Relaxed point defects in Mg3Ge3Al2P8 (P-4)

Each is one defect in a periodic cell, named by the atoms that it adds and removes. Nearby atoms may have rearranged, and its site needn't be the most stable one. Unless it was free, the lattice is the bulk crystal's, which may come from another functional.

One P vacancy (Al8Ge12Mg12P31, charge +3), relaxed in r2SCAN:
63
Lattice="-11.3426 0 0 0 -11.3426 0 -5.6713 -5.6713 10.7634" pbc="T T T"
Mg -5.656 -11.261 0.007
Mg -5.63 -5.702 0.006
P -4.064 -9.941 1.338
P -1.598 -7.008 1.288
P -9.786 -4.269 1.344
P -7.327 -1.295 1.289
P -7.26 -7.144 1.367
P -4.138 -4.252 1.354
P -1.576 -1.457 1.401
Ge -2.831 -11.35 2.704
Mg -5.627 -8.575 2.704
Ge -2.87 -5.657 2.705
Ge -8.513 -5.648 2.688
Mg -11.366 -2.909 2.733
Mg -5.671 -2.782 2.687
Mg -11.604 -8.271 2.912
Ge -8.297 -11.709 3.075
P -7.139 -4.343 4.037
P -4.185 -12.647 4.08
P -12.819 -10.058 4.091
P -7.173 -10.032 4.118
P -9.815 -7.011 4.065
P -4.202 -7.009 4.064
P -12.835 -4.397 4.102
P -9.923 -12.768 4.195
Al -5.674 -5.675 5.343
Al -2.825 -2.839 5.346
Al -5.644 -11.368 5.416
Al -11.341 -11.316 5.443
Al -8.526 -8.506 5.444
Al -2.842 -8.509 5.373
Al -11.331 -5.706 5.382
Al -8.474 -2.938 5.436
P -4.341 -4.192 6.62
P -12.665 -12.834 6.659
P -6.997 -12.849 6.667
P -10.019 -9.853 6.714
P -4.378 -9.82 6.672
P -12.647 -7.189 6.662
P -6.995 -7.125 6.664
P -10.007 -4.252 6.698
Ge -11.296 -14.16 7.995
Ge -5.65 -14.208 7.981
Mg -14.138 -11.266 7.982
Mg -14.158 -5.66 7.964
Mg -8.481 -11.339 8.056
Ge -11.339 -8.499 8.081
Ge -5.682 -8.46 8.052
Mg -8.469 -5.67 8.119
P -15.683 -12.82 9.347
P -12.743 -15.42 9.352
P -9.922 -12.914 9.392
P -12.726 -9.794 9.446
P -7.087 -9.728 9.4
P -15.548 -7.207 9.395
P -9.971 -7.202 9.444
P -6.986 -15.417 9.467
Ge -13.95 -13.785 10.375
Ge -8.5 -14.172 10.75
Mg -5.815 -5.857 10.662
Mg -5.706 -11.259 10.757
Ge -14.199 -8.55 10.75
Ge -8.54 -8.504 10.761

One P vacancy (Al8Ge12Mg12P31, charge -3), loosely relaxed in r2SCAN:
63
Lattice="-11.3426 0 0 0 -11.3426 0 -5.6713 -5.6713 10.7634" pbc="T T T"
Mg -5.648 -11.323 0.001
Ge -8.461 -8.516 0.012
Ge -2.763 -8.461 0.049
Ge -8.54 -2.796 0.015
Mg -11.301 -11.246 0.102
Mg -11.299 -5.625 0.068
P -7.155 -7.08 1.248
P -4.073 -9.932 1.349
P -4.118 -4.27 1.34
P -9.672 -4.294 1.37
P -1.528 -1.407 1.362
P -7.226 -1.337 1.356
P -9.813 -9.761 1.523
P -1.436 -7.083 1.48
Ge -8.497 -11.294 2.737
Ge -2.79 -11.316 2.721
Mg -5.684 -8.512 2.696
Ge -2.81 -5.655 2.718
Mg -11.298 -2.92 2.7
Mg -5.752 -2.884 2.736
Ge -8.728 -6.049 2.791
Mg -10.964 -8.023 3.184
P -7.266 -4.488 4.029
P -9.861 -12.665 4.085
P -4.196 -12.648 4.07
P -12.758 -9.954 4.072
P -7.142 -10.016 4.123
P -4.192 -6.989 4.089
P -12.86 -4.333 4.122
Al -11.338 -5.908 5.135
Al -8.659 -8.369 5.176
Al -8.522 -2.927 5.331
Al -2.862 -14.157 5.358
Al -11.348 -11.338 5.391
Al -5.677 -11.349 5.372
Al -14.18 -8.524 5.394
Al -5.725 -5.672 5.357
P -10.084 -4.31 6.537
P -7.003 -12.872 6.628
P -7.057 -7.172 6.606
P -4.382 -4.172 6.634
P -12.679 -12.829 6.675
P -10.018 -9.854 6.664
P -4.378 -9.855 6.696
P -12.704 -7.16 6.697
Ge -11.332 -14.246 7.996
Mg -8.492 -11.339 7.996
Ge -11.356 -8.518 8.034
Ge -5.712 -8.448 8.048
Mg -14.22 -5.669 8.003
Mg -8.516 -5.661 7.999
Ge -5.675 -14.181 8.056
Mg -14.177 -11.329 8.08
P -12.762 -15.497 9.378
P -7.07 -15.467 9.42
P -15.619 -12.907 9.429
P -9.881 -12.94 9.354
P -7.073 -9.791 9.417
P -12.743 -9.747 9.426
P -15.659 -7.165 9.413
P -9.939 -7.225 9.399
Mg -11.295 -11.356 10.678
Ge -8.505 -8.498 10.762

One P vacancy (Al8Ge12Mg12P31, charge +1), relaxed in r2SCAN:
63
Lattice="-11.3426 0 0 0 -11.3426 0 -5.6713 -5.6713 10.7634" pbc="T T T"
Ge -2.798 -8.544 0.007
Mg -0.039 -5.609 0.018
Ge -2.829 -2.817 0.001
Mg -5.722 -11.347 0.062
Mg -11.082 -11.336 0.302
P -4.095 -9.957 1.344
P -1.551 -7.081 1.341
P -9.78 -4.252 1.324
P -7.223 -7.107 1.366
P -4.097 -4.245 1.373
P -1.529 -1.406 1.369
P -7.352 -1.336 1.376
Ge -8.867 -11.274 2.568
Ge -2.837 -11.368 2.702
Ge -2.836 -5.682 2.716
Ge -8.521 -5.634 2.681
Mg -5.719 -2.78 2.688
Mg -5.669 -8.598 2.753
Mg -11.395 -8.501 2.781
Mg -11.35 -2.872 2.763
P -7.296 -10.077 3.997
P -9.831 -7.017 4.041
P -9.887 -12.719 4.139
P -4.199 -12.656 4.089
P -12.824 -10.066 4.09
P -4.2 -7.008 4.07
P -12.828 -4.39 4.113
P -7.148 -4.356 4.061
Al -5.752 -11.347 5.327
Al -11.339 -11.385 5.4
Al -8.492 -8.53 5.37
Al -2.832 -8.509 5.366
Al -11.324 -5.715 5.385
Al -5.681 -5.684 5.362
Al -8.506 -2.869 5.377
Al -2.834 -2.84 5.365
P -4.415 -9.819 6.628
P -4.344 -4.199 6.642
P -6.999 -12.864 6.678
P -12.674 -12.844 6.691
P -10.028 -9.858 6.666
P -12.651 -7.182 6.679
P -7.018 -7.13 6.67
P -9.977 -4.257 6.7
Ge -11.295 -14.188 8.01
Ge -5.656 -14.219 8.025
Mg -8.499 -11.34 8.025
Mg -14.165 -11.248 7.963
Mg -14.176 -5.679 8.009
Ge -11.321 -8.518 8.066
Ge -5.69 -8.452 8.061
Mg -8.432 -5.664 8.173
P -12.739 -15.439 9.389
P -9.893 -12.944 9.397
P -15.659 -12.817 9.358
P -12.729 -9.796 9.426
P -7.09 -9.753 9.396
P -15.594 -7.194 9.437
P -9.966 -7.212 9.451
P -6.885 -15.502 9.578
Ge -13.952 -13.813 10.426
Mg -11.265 -11.351 10.749
Ge -14.154 -8.49 10.753

One P vacancy (Al8Ge12Mg12P31, charge -1), loosely relaxed in r2SCAN:
63
Lattice="-11.3426 0 0 0 -11.3426 0 -5.6713 -5.6713 10.7634" pbc="T T T"
Mg -5.764 -11.321 0.035
Ge -8.809 -8.542 0.034
Ge -2.799 -8.531 0.01
Mg -5.648 -5.7 0.005
Ge -8.487 -2.828 0.002
Mg -10.942 -11.157 0.3
P -4.108 -9.945 1.348
P -7.298 -7.095 1.271
P -1.51 -7.095 1.344
P -9.788 -4.262 1.337
P -4.069 -4.24 1.342
P -1.463 -1.331 1.325
P -7.353 -1.347 1.393
Ge -8.905 -11.335 2.644
Mg -11.174 -8.609 2.576
Ge -2.806 -11.343 2.688
Mg -5.758 -8.526 2.679
Ge -8.48 -5.679 2.661
Ge -2.809 -5.681 2.697
Mg -11.349 -2.853 2.748
Mg -5.704 -2.789 2.686
P -7.288 -10.073 3.994
P -12.745 -10.031 4.03
P -9.843 -7.03 4.025
P -4.194 -7.008 4.041
P -4.176 -12.645 4.078
P -12.826 -4.377 4.11
P -7.147 -4.366 4.064
P -9.887 -12.785 4.209
Al -5.743 -11.331 5.314
Al -2.806 -8.503 5.32
Al -14.18 -14.18 5.39
Al -11.341 -11.399 5.405
Al -8.492 -8.527 5.359
Al -11.317 -5.715 5.377
Al -5.658 -5.673 5.36
Al -8.511 -2.915 5.424
P -4.385 -9.81 6.595
P -7.001 -12.856 6.654
P -12.669 -12.848 6.701
P -10.027 -9.853 6.67
P -12.661 -7.169 6.665
P -7.004 -7.128 6.665
P -10.006 -4.271 6.74
P -4.358 -4.182 6.665
Mg -14.17 -11.268 7.969
Mg -8.495 -11.344 8.023
Mg -14.14 -5.641 8.04
Ge -11.367 -14.224 8.097
Ge -5.651 -14.135 8.06
Ge -11.323 -8.497 8.064
Ge -5.653 -8.439 8.052
Mg -8.423 -5.66 8.17
P -15.61 -12.776 9.29
P -9.899 -12.931 9.4
P -12.723 -9.785 9.414
P -7.068 -9.743 9.38
P -12.828 -15.403 9.476
P -15.584 -7.169 9.453
P -9.957 -7.198 9.461
P -6.896 -15.482 9.558
Mg -5.67 -11.32 10.718
Ge -8.456 -8.458 10.758

One P vacancy (Al8Ge12Mg12P31, charge +2, atomic moments summing to 0.4 μB), loosely relaxed in r2SCAN:
63
Lattice="-11.3426 0 0 0 -11.3426 0 -5.6713 -5.6713 10.7634" pbc="T T T"
Mg -5.682 -11.326 0.028
Mg -0.029 -5.606 0.006
Ge -8.492 -2.842 0.005
P -4.09 -9.944 1.335
P -1.581 -7.041 1.312
P -9.782 -4.255 1.337
P -7.242 -7.118 1.369
P -4.118 -4.254 1.359
P -7.292 -1.352 1.355
P -1.568 -1.442 1.393
Ge -2.843 -11.35 2.699
Mg -5.649 -8.573 2.734
Ge -2.852 -5.664 2.711
Ge -8.517 -5.639 2.688
Mg -5.669 -2.808 2.718
Ge -8.564 -11.443 2.799
Mg -11.346 -2.875 2.752
Mg -11.532 -8.347 2.877
P -4.183 -12.65 4.089
P -12.822 -10.066 4.089
P -7.201 -10.052 4.082
P -9.817 -7.01 4.063
P -4.192 -7.007 4.07
P -12.829 -4.382 4.1
P -7.144 -4.356 4.061
P -9.884 -12.739 4.165
Al -11.334 -11.357 5.412
Al -5.675 -11.355 5.384
Al -8.498 -8.524 5.405
Al -2.833 -8.509 5.376
Al -11.331 -5.698 5.38
Al -5.671 -5.686 5.358
Al -8.484 -2.896 5.409
Al -2.826 -2.839 5.364
P -4.346 -4.194 6.637
P -12.669 -12.835 6.678
P -6.995 -12.844 6.672
P -10.028 -9.854 6.68
P -4.378 -9.826 6.666
P -12.645 -7.18 6.668
P -6.995 -7.136 6.669
P -10 -4.239 6.691
Ge -11.302 -14.17 8.009
Ge -5.657 -14.203 8
Mg -14.149 -11.273 7.997
Mg -8.496 -11.334 8.038
Mg -14.165 -5.667 7.989
Ge -11.33 -8.507 8.069
Ge -5.679 -8.466 8.058
Mg -8.464 -5.67 8.107
P -12.733 -15.442 9.376
P -9.921 -12.917 9.395
P -15.668 -12.84 9.37
P -12.731 -9.787 9.435
P -7.082 -9.749 9.4
P -15.557 -7.212 9.412
P -9.957 -7.209 9.431
P -6.982 -15.437 9.482
Ge -13.967 -13.845 10.436
Mg -5.736 -5.806 10.737
Ge -8.502 -14.181 10.757
Mg -11.297 -11.352 10.756
Ge -8.524 -8.503 10.756

One P vacancy (Al8Ge12Mg12P31, charge -2, atomic moments summing to 0.4 μB), loosely relaxed in r2SCAN:
63
Lattice="-11.3426 0 0 0 -11.3426 0 -5.6713 -5.6713 10.7634" pbc="T T T"
Mg -5.641 -11.321 0.01
Ge -8.483 -8.516 0.01
Mg -11.321 -5.632 0.021
Ge -2.832 -2.831 0.003
Mg -11.297 -11.269 0.079
Ge -2.755 -8.491 0.06
P -7.235 -7.06 1.301
P -9.742 -4.191 1.265
P -4.08 -9.92 1.369
P -4.105 -4.277 1.352
P -1.538 -1.396 1.352
P -7.228 -1.343 1.352
P -9.815 -9.795 1.494
P -1.431 -7.089 1.466
Ge -8.503 -11.302 2.733
Ge -2.783 -11.309 2.72
Mg -5.712 -8.497 2.713
Ge -8.825 -5.855 2.674
Ge -2.8 -5.672 2.714
Mg -11.318 -2.875 2.698
Mg -5.738 -2.88 2.734
Mg -10.924 -8.085 3.15
P -7.289 -4.474 4.007
P -9.863 -12.664 4.09
P -4.174 -12.653 4.07
P -12.741 -9.955 4.074
P -7.165 -10.017 4.132
P -4.188 -6.99 4.085
P -12.806 -4.374 4.114
Al -11.275 -5.87 5.235
Al -8.712 -8.466 5.283
Al -5.748 -5.684 5.331
Al -8.51 -2.904 5.333
Al -11.353 -11.352 5.4
Al -5.674 -11.351 5.371
Al -14.173 -8.528 5.379
Al -2.832 -2.838 5.355
P -6.997 -12.867 6.638
P -7.07 -7.18 6.6
P -10.037 -4.284 6.588
P -4.393 -4.182 6.603
P -12.667 -12.848 6.687
P -10.032 -9.921 6.735
P -4.366 -9.857 6.683
P -12.66 -7.18 6.675
Ge -11.322 -14.241 8.033
Ge -5.665 -14.188 8.043
Mg -8.478 -11.373 8.045
Ge -5.705 -8.455 8.024
Mg -8.498 -5.679 8.029
Mg -14.189 -5.648 7.954
Mg -14.176 -11.334 8.068
Ge -11.345 -8.535 8.056
P -12.759 -15.496 9.389
P -7.059 -15.469 9.42
P -15.615 -12.912 9.414
P -9.896 -12.941 9.414
P -12.751 -9.752 9.431
P -7.074 -9.772 9.403
P -9.941 -7.233 9.41
P -15.64 -7.138 9.356
Mg -11.332 -11.355 10.737
Ge -14.198 -8.419 10.721

One Mg vacancy (Al8Ge12Mg11P32, charge -2), loosely relaxed in r2SCAN:
63
Lattice="-11.3426 0 0 0 -11.3426 0 -5.6713 -5.6713 10.7634" pbc="T T T"
Mg -5.67 -11.345 0.01
Ge -8.55 -8.544 0.016
Mg -5.672 -5.672 -0.001
Ge -2.793 -2.795 0.015
P -9.868 -10.112 1.135
P -1.486 -1.219 1.139
P -7.251 -7.076 1.349
P -1.554 -7.088 1.342
P -9.796 -4.254 1.341
P -4.093 -4.262 1.345
P -4.127 -9.923 1.367
P -7.228 -1.417 1.359
Ge -8.535 -11.299 2.646
Mg -11.298 -8.617 2.597
Mg -11.389 -2.723 2.594
Ge -2.818 -11.383 2.653
Mg -5.678 -8.492 2.73
Ge -8.532 -5.668 2.697
Ge -2.812 -5.668 2.697
Mg -5.671 -2.851 2.723
P -9.858 -12.652 4.061
P -4.182 -12.673 4.093
P -12.832 -10.032 4.065
P -7.169 -10.021 4.091
P -9.887 -7.027 4.055
P -4.178 -6.969 4.089
P -7.166 -4.37 4.091
P -12.799 -4.314 4.057
Al -11.344 -11.344 5.355
Al -5.672 -11.346 5.383
Al -14.165 -8.506 5.365
Al -8.507 -8.498 5.388
Al -11.342 -5.671 5.376
Al -5.673 -5.672 5.402
Al -14.179 -2.848 5.39
Al -8.513 -2.829 5.365
P -12.643 -12.836 6.666
P -6.994 -12.838 6.674
P -10.046 -9.847 6.664
P -4.35 -9.836 6.661
P -6.989 -7.159 6.689
P -12.699 -7.123 6.697
P -9.984 -4.21 6.69
P -4.36 -4.183 6.688
Mg -14.165 -11.332 8.023
Mg -8.522 -11.344 8.033
Ge -11.335 -14.199 8.055
Ge -5.707 -14.21 8.115
Ge -11.352 -8.486 8.054
Ge -5.637 -8.476 8.108
Mg -14.282 -5.709 8.159
Mg -8.399 -5.627 8.159
P -12.751 -15.459 9.411
P -15.591 -12.888 9.387
P -9.934 -12.921 9.411
P -12.756 -9.763 9.412
P -7.09 -9.793 9.396
P -9.932 -7.223 9.404
P -6.885 -15.561 9.626
P -15.797 -7.128 9.608
Ge -8.467 -14.236 10.74
Mg -5.671 -11.347 10.749
Ge -14.227 -8.452 10.733

One Mg vacancy (Al8Ge12Mg11P32, charge -1, atomic moments summing to 0.5 μB), loosely relaxed in r2SCAN:
63
Lattice="-11.3426 0 0 0 -11.3426 0 -5.6713 -5.6713 10.7634" pbc="T T T"
Mg -5.664 -11.347 0.01
Mg -5.674 -5.68 0.004
Ge -8.522 -2.821 0.026
Ge -2.82 -2.815 0.014
P -9.868 -10.113 1.131
P -1.473 -1.273 1.14
P -7.258 -7.091 1.347
P -1.561 -7.078 1.335
P -4.121 -9.918 1.354
P -9.803 -4.267 1.359
P -4.109 -4.262 1.36
P -7.212 -1.416 1.369
Ge -2.795 -11.349 2.632
Mg -11.33 -8.606 2.594
Mg -11.385 -2.75 2.629
Ge -8.539 -11.327 2.65
Mg -5.675 -8.497 2.728
Ge -8.529 -5.682 2.703
Ge -2.822 -5.671 2.699
Mg -5.664 -2.843 2.751
P -9.894 -7.039 4.046
P -9.863 -12.66 4.069
P -4.154 -12.64 4.076
P -12.827 -10.024 4.068
P -7.18 -10.017 4.08
P -4.183 -6.974 4.088
P -7.169 -4.376 4.089
P -12.81 -4.329 4.064
Al -11.343 -11.342 5.358
Al -5.677 -11.327 5.381
Al -8.517 -8.501 5.388
Al -2.835 -8.501 5.37
Al -11.347 -5.678 5.379
Al -5.671 -5.67 5.396
Al -14.172 -2.835 5.38
Al -8.511 -2.837 5.367
P -12.644 -12.832 6.664
P -6.985 -12.842 6.666
P -10.05 -9.845 6.667
P -4.359 -9.817 6.693
P -12.702 -7.136 6.701
P -7.002 -7.143 6.686
P -9.988 -4.213 6.689
P -4.36 -4.172 6.671
Ge -11.333 -14.191 8.046
Mg -14.167 -11.337 8.025
Mg -8.517 -11.343 8.015
Ge -5.695 -14.208 8.108
Ge -11.35 -8.486 8.062
Ge -5.691 -8.462 8.124
Mg -14.25 -5.656 8.118
Mg -8.412 -5.625 8.158
P -12.736 -15.458 9.412
P -15.595 -12.888 9.389
P -9.933 -12.911 9.395
P -12.76 -9.768 9.412
P -7.1 -9.799 9.408
P -9.934 -7.223 9.408
P -6.9 -15.54 9.62
P -15.708 -7.144 9.584
Ge -8.479 -14.213 10.735
Ge -14.212 -14.211 10.755
Mg -5.669 -11.349 10.751

One Al vacancy (Al7Ge12Mg12P32, charge -3), loosely relaxed in r2SCAN:
63
Lattice="-11.3426 0 0 0 -11.3426 0 -5.6713 -5.6713 10.7634" pbc="T T T"
Ge -8.508 -8.506 0.046
Mg -5.685 -5.69 0.003
Mg -0.011 -5.648 0.008
Ge -8.513 -2.843 0.005
Mg -5.656 -0.014 0.011
P -4.096 -4.278 1.327
P -7.224 -1.419 1.339
P -1.572 -1.397 1.325
P -9.77 -9.962 1.382
P -4.142 -9.903 1.371
P -7.247 -7.056 1.385
P -1.518 -7.105 1.37
P -9.791 -4.25 1.358
Ge -2.841 -11.33 2.695
Ge -2.823 -5.686 2.696
Mg -11.351 -2.825 2.724
Mg -5.663 -2.844 2.71
Ge -8.43 -11.343 2.763
Mg -11.237 -8.472 2.837
Mg -5.766 -8.544 2.833
Ge -8.582 -5.677 2.772
P -9.867 -12.669 4.094
P -4.167 -12.674 4.079
P -12.825 -10.037 4.085
P -4.187 -6.975 4.085
P -12.842 -4.349 4.088
P -7.141 -4.342 4.089
P -7.223 -10.032 4.188
P -9.777 -6.995 4.206
Al -5.687 -11.331 5.319
Al -11.324 -5.696 5.333
Al -11.334 -11.331 5.438
Al -14.177 -8.508 5.381
Al -5.676 -5.679 5.439
Al -14.174 -2.837 5.381
Al -8.504 -2.84 5.382
P -10.052 -9.78 6.569
P -6.981 -7.214 6.564
P -12.674 -12.845 6.683
P -6.984 -12.82 6.673
P -4.349 -9.865 6.664
P -12.677 -7.145 6.679
P -10.036 -4.189 6.677
P -4.338 -4.161 6.685
Mg -8.549 -11.235 7.925
Mg -8.467 -5.768 7.937
Mg -14.195 -11.347 8.047
Ge -11.354 -8.586 8.009
Ge -5.674 -8.424 7.992
Ge -11.328 -14.171 8.066
Ge -5.685 -14.174 8.063
Mg -14.169 -5.663 8.057
P -7.101 -15.482 9.394
P -12.734 -15.442 9.441
P -15.622 -12.908 9.438
P -9.906 -12.865 9.391
P -12.771 -9.801 9.43
P -7.055 -9.766 9.376
P -15.598 -7.228 9.418
P -9.966 -7.244 9.38
Ge -8.51 -8.508 10.714
Mg -16.998 -17.004 10.761
Ge -8.503 -14.176 10.762

One Al vacancy (Al7Ge12Mg12P32, charge -2, atomic moments summing to 0.5 μB), relaxed in r2SCAN:
63
Lattice="-11.3426 0 0 0 -11.3426 0 -5.6713 -5.6713 10.7634" pbc="T T T"
Mg -11.332 -11.329 0.005
Ge -8.508 -8.506 0.034
Mg -0.015 -5.652 0.01
Ge -8.52 -2.825 0.007
Mg -5.664 -0.017 0.004
P -4.103 -4.273 1.326
P -9.794 -4.242 1.348
P -1.576 -1.387 1.337
P -9.777 -9.941 1.392
P -4.147 -9.92 1.37
P -1.53 -7.113 1.36
P -7.274 -7.028 1.367
P -7.233 -1.404 1.357
Ge -2.845 -11.327 2.71
Ge -2.818 -5.679 2.685
Mg -11.348 -2.818 2.72
Mg -5.671 -2.849 2.717
Ge -8.485 -11.346 2.764
Mg -11.258 -8.463 2.839
Mg -5.721 -8.449 2.76
Ge -8.593 -5.658 2.772
P -9.879 -12.657 4.123
P -4.167 -12.688 4.082
P -7.063 -10.085 4.075
P -12.822 -10.04 4.095
P -4.175 -6.962 4.089
P -12.84 -4.343 4.076
P -7.146 -4.346 4.1
P -9.785 -6.986 4.187
Al -11.324 -5.685 5.312
Al -5.642 -11.379 5.389
Al -14.169 -8.508 5.378
Al -5.67 -5.678 5.429
Al -2.836 -2.854 5.382
Al -8.505 -2.841 5.39
Al -11.362 -11.337 5.466
P -10.045 -9.835 6.604
P -6.974 -7.225 6.565
P -12.697 -12.858 6.69
P -6.991 -12.826 6.697
P -4.337 -9.862 6.676
P -12.661 -7.143 6.659
P -10.049 -4.184 6.666
P -4.348 -4.166 6.687
Mg -8.503 -5.772 7.917
Mg -8.55 -11.26 7.977
Ge -11.337 -8.569 7.991
Ge -5.665 -8.438 8.003
Mg -14.166 -5.669 8.04
Ge -11.338 -14.172 8.067
Ge -5.689 -14.19 8.076
Mg -14.177 -11.338 8.071
P -12.742 -15.452 9.433
P -7.113 -15.511 9.38
P -15.626 -12.908 9.435
P -9.919 -12.883 9.406
P -12.75 -9.761 9.427
P -7.055 -9.76 9.38
P -15.599 -7.213 9.416
P -9.959 -7.247 9.376
Ge -8.505 -8.503 10.724
Ge -8.512 -14.192 10.76
Mg -11.359 -11.346 10.754

One Ge vacancy (Al8Ge11Mg12P32, charge -4), relaxed in r2SCAN:
63
Lattice="-11.3426 0 0 0 -11.3426 0 -5.6713 -5.6713 10.7634" pbc="T T T"
Ge -8.502 -2.833 0.003
Mg -11.29 -11.269 0.074
Mg -5.744 -5.766 0.074
P -9.631 -9.926 1.232
P -4.157 -9.923 1.345
P -7.41 -7.082 1.259
P -1.52 -7.078 1.347
P -4.109 -4.293 1.318
P -1.573 -1.388 1.335
P -9.777 -4.252 1.368
P -7.235 -1.403 1.363
Mg -11.191 -8.595 2.595
Mg -5.826 -8.417 2.602
Ge -8.646 -11.332 2.652
Ge -2.839 -11.303 2.695
Ge -8.375 -5.661 2.674
Ge -2.836 -5.701 2.695
Mg -11.349 -2.83 2.72
Mg -5.661 -2.841 2.704
P -7.184 -10.041 4.05
P -9.872 -12.698 4.127
P -4.185 -12.642 4.083
P -12.798 -9.997 4.074
P -9.834 -6.973 4.053
P -4.212 -7.023 4.072
P -12.834 -4.37 4.093
P -7.125 -4.303 4.136
Al -8.504 -8.506 5.34
Al -14.178 -14.177 5.411
Al -8.499 -14.176 5.387
Al -11.359 -11.37 5.389
Al -5.703 -11.322 5.372
Al -2.836 -8.514 5.375
Al -11.316 -5.699 5.371
Al -5.639 -5.643 5.389
P -7.025 -12.806 6.648
P -9.989 -4.205 6.625
P -12.64 -12.854 6.698
P -4.327 -9.884 6.682
P -10.039 -9.84 6.669
P -6.972 -7.161 6.666
P -12.696 -7.135 6.68
P -4.365 -4.155 6.702
Mg -8.513 -5.674 8.043
Ge -11.346 -14.306 8.098
Ge -5.652 -14.047 8.109
Mg -8.504 -11.334 8.053
Ge -11.374 -8.498 8.063
Ge -5.64 -8.511 8.06
Mg -14.257 -11.49 8.153
Mg -14.096 -5.531 8.153
P -7.081 -15.452 9.393
P -9.932 -12.907 9.398
P -12.751 -9.822 9.41
P -7.035 -9.801 9.435
P -15.606 -7.195 9.408
P -9.97 -7.216 9.433
P -12.785 -15.28 9.495
P -15.55 -13.082 9.517
Mg -11.447 -16.93 10.685
Mg -16.897 -11.425 10.694
Ge -8.504 -8.512 10.746
Ge -8.502 -14.18 10.757

One Ge vacancy (Al8Ge11Mg12P32, charge -3, atomic moments summing to 0.5 μB), loosely relaxed in r2SCAN:
63
Lattice="-11.3426 0 0 0 -11.3426 0 -5.6713 -5.6713 10.7634" pbc="T T T"
Mg -11.227 -11.193 0.047
Mg -5.801 -5.833 0.045
Ge -8.505 -2.834 0.029
P -4.141 -9.938 1.336
P -9.564 -9.747 1.286
P -7.468 -7.255 1.305
P -1.536 -7.063 1.344
P -4.138 -4.304 1.305
P -1.541 -1.372 1.316
P -9.785 -4.287 1.367
P -7.231 -1.372 1.36
Ge -8.574 -11.27 2.68
Ge -2.833 -11.321 2.687
Mg -11.255 -8.536 2.66
Mg -5.766 -8.482 2.661
Ge -8.451 -5.729 2.697
Ge -2.845 -5.684 2.692
Mg -11.353 -2.844 2.707
Mg -5.66 -2.826 2.693
P -9.872 -12.658 4.065
P -4.176 -12.648 4.086
P -12.81 -10.011 4.07
P -7.155 -10.034 4.111
P -9.868 -6.979 4.114
P -4.207 -7.015 4.067
P -12.841 -4.364 4.095
P -7.123 -4.351 4.068
Al -8.493 -2.836 5.312
Al -14.179 -14.179 5.418
Al -11.353 -11.363 5.38
Al -5.675 -11.336 5.4
Al -8.506 -8.505 5.382
Al -2.837 -8.515 5.374
Al -11.345 -5.683 5.407
Al -5.648 -5.655 5.38
P -7.033 -12.831 6.618
P -9.972 -4.18 6.597
P -12.628 -12.848 6.686
P -10.038 -9.855 6.681
P -4.325 -9.865 6.699
P -12.703 -7.157 6.699
P -6.975 -7.149 6.68
P -4.381 -4.159 6.689
Mg -8.495 -11.349 8.046
Mg -8.518 -5.661 8.044
Ge -11.33 -14.298 8.071
Ge -5.662 -14.051 8.091
Mg -14.258 -11.488 8.138
Ge -11.37 -8.518 8.078
Ge -5.644 -8.49 8.076
Mg -14.095 -5.531 8.131
P -7.077 -15.445 9.397
P -9.937 -12.91 9.397
P -12.772 -9.824 9.43
P -7.041 -9.796 9.423
P -15.584 -7.187 9.429
P -9.966 -7.22 9.424
P -12.755 -15.293 9.459
P -15.572 -13.07 9.494
Mg -11.425 -16.932 10.666
Mg -16.923 -11.423 10.673
Ge -8.503 -8.512 10.734
Ge -8.502 -14.176 10.757

One interstitial P atom (Al8Ge12Mg12P33, charge +1), loosely relaxed in r2SCAN:
65
Lattice="-11.3426 0 0 0 -11.3426 0 -5.6713 -5.6713 10.7634" pbc="T T T"
Mg -5.701 -11.301 0.033
Mg -5.689 -5.812 0.01
Mg -11.324 -5.726 0.036
Mg -0.025 -0.463 0.014
Ge -2.973 -2.926 0.071
Ge -2.772 -8.449 0.165
P -10.555 -9.129 0.484
P -7.342 -7.182 1.315
P -7.227 -1.434 1.318
P -4.077 -9.953 1.375
P -4.229 -4.354 1.396
P -9.782 -4.275 1.353
P -1.697 -1.524 1.405
P -1.549 -7.018 1.514
P -10.458 -10.666 2.017
Mg -5.705 -8.549 2.703
Ge -8.519 -5.693 2.688
Mg -5.704 -2.854 2.747
Ge -8.493 -11.549 2.814
Ge -2.864 -11.368 2.78
Ge -2.897 -5.641 2.786
Mg -11.343 -2.85 2.751
Mg -11.485 -8.519 2.978
P -4.202 -12.715 4.125
P -7.185 -10.072 4.074
P -9.829 -7.014 4.098
P -4.244 -7.001 4.107
P -12.802 -4.378 4.141
P -7.157 -4.407 4.092
P -9.826 -12.814 4.233
P -12.951 -10.083 4.277
Al -11.284 -11.373 5.401
Al -5.706 -11.388 5.371
Al -8.488 -8.515 5.406
Al -2.93 -8.484 5.432
Al -11.296 -5.713 5.429
Al -5.686 -5.686 5.419
Al -14.117 -2.845 5.396
Al -8.486 -2.978 5.462
P -4.472 -9.821 6.632
P -12.549 -12.889 6.675
P -7.03 -12.869 6.675
P -9.994 -9.856 6.689
P -12.658 -7.185 6.673
P -6.993 -7.15 6.749
P -4.322 -4.18 6.659
P -9.929 -4.308 6.815
Mg -13.992 -11.134 7.722
Ge -5.508 -14.022 7.961
Mg -14.139 -5.657 8.015
Ge -11.253 -14.219 8.083
Mg -8.476 -11.331 8.075
Ge -5.714 -8.552 8.111
Ge -11.312 -8.498 8.062
Mg -8.371 -5.714 8.262
P -15.522 -12.52 9.089
P -15.502 -7.316 9.34
P -12.749 -15.42 9.389
P -9.834 -12.954 9.447
P -12.668 -9.834 9.404
P -7.104 -9.798 9.518
P -9.96 -7.229 9.477
P -6.574 -15.245 9.752
Ge -14.215 -13.913 10.376
Ge -14.132 -8.593 10.747
